Relaxed surfaces of Te3Zn2O8 (C2/c)

Miller indices refer to the conventional cell with roughly a = 12.7 Å, b = 5.2 Å, c = 11.9 Å, beta = 99.7°. A slab's termination, or an adsorbate's site, needn't be the most stable one. Unless it was free, the lattice is the bulk crystal's, which may come from another functional.

A (111) slab (48 O, 18 Te and 12 Zn atoms), relaxed in r2SCAN:
78
Lattice="6.8577 0 0 0.1186 12.9229 0 0 0 26.2637" pbc="T T F"
O 0.991 0.932 7.096
Te 2.684 12.541 7.094
O 4.27 11.081 7.203
O 1.504 11.096 7.283
O 6.47 6.421 7.523
O 5.741 2.565 7.62
Zn 6.48 11.209 7.578
Zn 6.187 4.57 7.939
O 5.958 9.33 7.891
Te 4.079 9.436 8.232
O 5.966 12.755 8.614
Te 0.018 1.441 8.669
O 0.981 3.993 8.817
O 4.424 4.568 8.845
O 2.868 0.083 8.888
Te 3.751 2.805 8.864
Te 6.698 7.457 9.047
O 4.836 7.67 9.508
O 4.175 10.367 9.861
Zn 4.521 12.416 10.009
O 4.982 2.012 10.084
O 6.539 5.927 10.285
Zn 4.367 5.832 10.431
O 2.74 3.11 10.51
O 2.371 5.929 10.49
Te 1.19 4.481 10.62
Te 0.828 10.46 11.381
O 6.076 11.848 11.449
O 2.295 8.981 11.523
Zn 4.497 9.183 11.502
O 6.477 9.05 11.572
O 3.768 0.145 11.883
Zn 4.331 2.6 11.959
O 4.698 4.579 12.013
O 4.03 7.3 12.292
Te 2.133 7.38 12.629
O 4.206 10.508 13.012
O 5.837 1.936 13.107
Te 5.079 12.178 13.095
Te 1.898 0.745 13.169
O 1.14 10.987 13.156
O 2.77 2.414 13.252
Te 4.843 5.543 13.635
O 2.946 5.623 13.972
O 2.279 8.344 14.251
Zn 2.645 10.323 14.305
O 3.208 12.778 14.381
O 0.499 3.873 14.692
O 4.681 3.942 14.741
O 0.9 1.075 14.814
Zn 2.479 3.74 14.761
Te 6.148 2.463 14.882
Te 5.786 8.442 15.643
O 4.605 6.993 15.774
Zn 2.609 7.091 15.833
O 4.236 9.813 15.753
O 0.437 6.996 15.979
O 1.994 10.911 16.179
Zn 2.456 0.507 16.255
O 2.801 2.556 16.403
O 2.141 5.253 16.756
Te 0.278 5.466 17.217
O 2.552 8.355 17.418
O 5.996 8.93 17.446
Te 3.225 10.118 17.4
O 4.108 12.84 17.376
O 1.01 0.168 17.65
Te 6.958 11.482 17.595
Te 2.897 3.487 18.032
Zn 0.789 8.353 18.325
O 1.018 3.593 18.373
O 1.235 10.358 18.644
Zn 0.497 1.714 18.686
O 0.507 6.502 18.741
O 5.472 1.827 18.98
O 2.706 1.842 19.061
Te 4.292 0.382 19.17
O 5.985 11.991 19.168

A (001) slab (16 O, 6 Te and 4 Zn atoms), relaxed in r2SCAN:
26
Lattice="5.1925 0 0 -2.5962 6.3472 0 0 0 25.0474" pbc="T T F"
O -0.009 4.4 7.128
Te 0.919 2.822 7.32
O -0.555 2.185 8.319
O -1.987 6.143 8.449
Zn -1.407 4.302 8.581
O 2.018 3.269 8.785
Te 4.525 0.493 9.589
O -0.551 4.247 10.388
Zn 1.169 3.234 10.673
O 0.419 1.4 10.84
O 2.088 5.213 10.89
Te -1.525 4.725 11.94
O 2.706 3.062 12.051
O -0.109 3.285 12.997
Te 4.121 1.622 13.107
O 0.508 1.134 14.158
O 2.177 4.947 14.207
Zn 1.428 3.114 14.374
O 3.148 2.1 14.659
Te -1.929 5.854 15.459
O 0.578 3.079 16.262
Zn 4.004 2.046 16.466
O 4.584 0.204 16.599
O 3.151 4.162 16.728
Te 1.677 3.525 17.727
O 2.605 1.947 17.919

A (110) slab (48 O, 18 Te and 12 Zn atoms), relaxed in r2SCAN:
78
Lattice="6.8577 0 0 -1.8472 11.6894 0 0 0 29.4647" pbc="T T F"
O -0.527 3.884 7.23
Zn 6.25 2.243 8.22
Te -0.289 5.413 8.26
O 5.84 0.254 8.604
O -0.647 10.262 8.62
O 4.794 5.875 8.686
O 1.073 2.12 9.201
O 4.561 2.578 9.2
Te 0.916 9.025 9.179
Te 3.828 0.931 9.75
Zn 4.563 7.692 9.848
O -0.314 7.767 9.826
O 2.396 7.628 9.865
Te -1.703 11.178 9.917
O -0.232 4.508 9.952
Zn 4.406 4.371 10.116
O 2.438 4.474 10.189
O 4.151 9.644 10.392
O 1.168 10.119 10.678
Te 1.26 3.143 10.755
O 5.008 0.55 11.187
O 2.781 1.812 11.158
O 4.074 6.407 11.351
Te 2.164 6.644 11.541
Zn 2.746 10.067 11.933
O 4.757 3.77 12.044
O 2.352 8.18 12.632
Zn 4.327 1.889 12.694
Te 4.82 5.264 13.2
O 2.926 5.454 13.433
O 4.149 10.147 13.536
O 1.914 11.376 13.517
O 2.733 2.259 13.932
O 5.812 1.735 14.026
Te -1.111 8.822 13.974
Te 1.896 0.662 14.495
O 0.367 7.504 14.641
Zn 2.555 7.68 14.592
O 4.55 7.582 14.709
O 0.461 4.108 14.756
O 4.643 4.185 14.823
Zn 2.456 4.009 14.873
Te 3.114 11.027 14.97
O -0.802 9.954 15.439
Te 6.121 2.867 15.491
O 2.278 9.431 15.532
O 3.096 0.313 15.948
O 0.861 1.543 15.928
O 2.084 6.235 16.031
Te 0.19 6.425 16.265
O 2.659 3.509 16.833
Zn 0.684 9.801 16.771
O 0.254 7.919 17.421
Zn 2.265 1.623 17.531
Te 2.846 5.045 17.923
O 0.936 5.282 18.114
O 2.229 9.877 18.306
O 0.002 11.14 18.278
Te 3.751 8.546 18.71
O 3.842 1.57 18.786
O 0.859 2.045 19.073
O 2.572 7.215 19.276
Zn 0.604 7.319 19.348
Te 6.713 0.511 19.547
O 5.243 7.182 19.513
O 5.324 3.922 19.639
Zn 0.447 3.998 19.617
O 2.615 4.061 19.6
Te 1.183 10.758 19.715
Te 4.095 2.664 20.286
O 0.45 9.111 20.264
O 3.937 9.569 20.264
O 5.657 1.427 20.845
O 0.217 5.814 20.778
O -0.83 11.435 20.86
Te 5.299 6.277 21.204
Zn -1.239 9.447 21.244
O 5.538 7.806 22.234

A (112) slab (48 O, 18 Te and 12 Zn atoms), relaxed in r2SCAN:
78
Lattice="6.8577 0 0 2.0844 15.6063 0 0 0 25.9893" pbc="T T F"
O 1.595 11.382 7.25
O 3.404 14.214 7.498
Zn 3.216 12.297 7.555
Te 8.062 9.666 7.829
O 4.894 11.381 7.813
O 6.238 3.137 8.544
O 3.494 3.034 8.645
O 0.989 1.199 8.804
Te 4.613 4.54 8.819
Te 5.937 1.279 9.035
Zn 1.611 3.057 8.997
O 2.503 9.427 9.108
O 2.969 5.689 9.188
O 6.766 9.949 9.23
Te 3.68 14.66 9.279
Te 5.22 11.199 9.625
O 3.413 12.747 9.767
O 8.685 14.779 9.795
O 6.366 12.646 9.979
O 7.737 7.036 10.17
Zn 8.292 12.793 10.372
O 1.128 4.163 10.495
O 4.96 4.563 10.658
O 5.924 1.677 10.866
Te 2.086 5.761 10.899
Zn 1.596 9.212 10.885
Te 5.981 7.174 11.447
O 1.791 11.121 11.497
Zn 6.384 3.59 11.632
O 3.05 8.286 11.821
O 6.798 8.789 11.999
Zn 6.254 0.092 12.112
O 6.145 15.436 12.054
O 3.453 15.453 12.12
Te 2.513 1.312 12.334
O 7.918 13.621 12.303
O 7.076 5.934 12.415
Te 6.036 13.625 12.671
O 0.931 2.513 12.817
O 4.967 7.065 13.172
Te 1.946 11.559 13.319
O 5.679 3.644 13.574
Te 3.385 8.266 13.655
O 6.921 11.563 13.686
Zn 6.501 9.486 13.877
O 1.836 9.749 13.935
O 4.529 9.731 13.869
O 5.957 0.789 13.99
O 2.847 1.292 14.169
Zn 6.371 5.988 14.357
Te 6.774 2.404 14.542
O 6.191 14.063 14.493
Zn 4.301 0.366 15.104
Te 3.812 3.817 15.09
O 6.831 7.901 15.123
O 0.937 5.015 15.331
O 4.769 5.415 15.494
Zn 6.548 12.391 15.618
O 5.018 2.542 15.819
O 8.474 12.538 16.01
O 6.154 10.405 16.194
O 4.568 12.438 16.223
Te 2.762 13.985 16.364
Te 4.302 10.524 16.71
O 2.928 3.889 16.801
O 8.074 15.235 16.759
O 3.394 0.151 16.882
Zn 4.286 6.521 16.992
Te 6.818 8.299 16.954
Te 1.285 5.038 17.171
O 4.909 8.379 17.186
O 2.404 6.544 17.345
O 6.517 6.441 17.445
O 3.088 13.803 18.176
Te 6.778 15.519 18.16
Zn 4.766 12.887 18.434
O 4.578 10.971 18.492
O 6.387 13.802 18.739
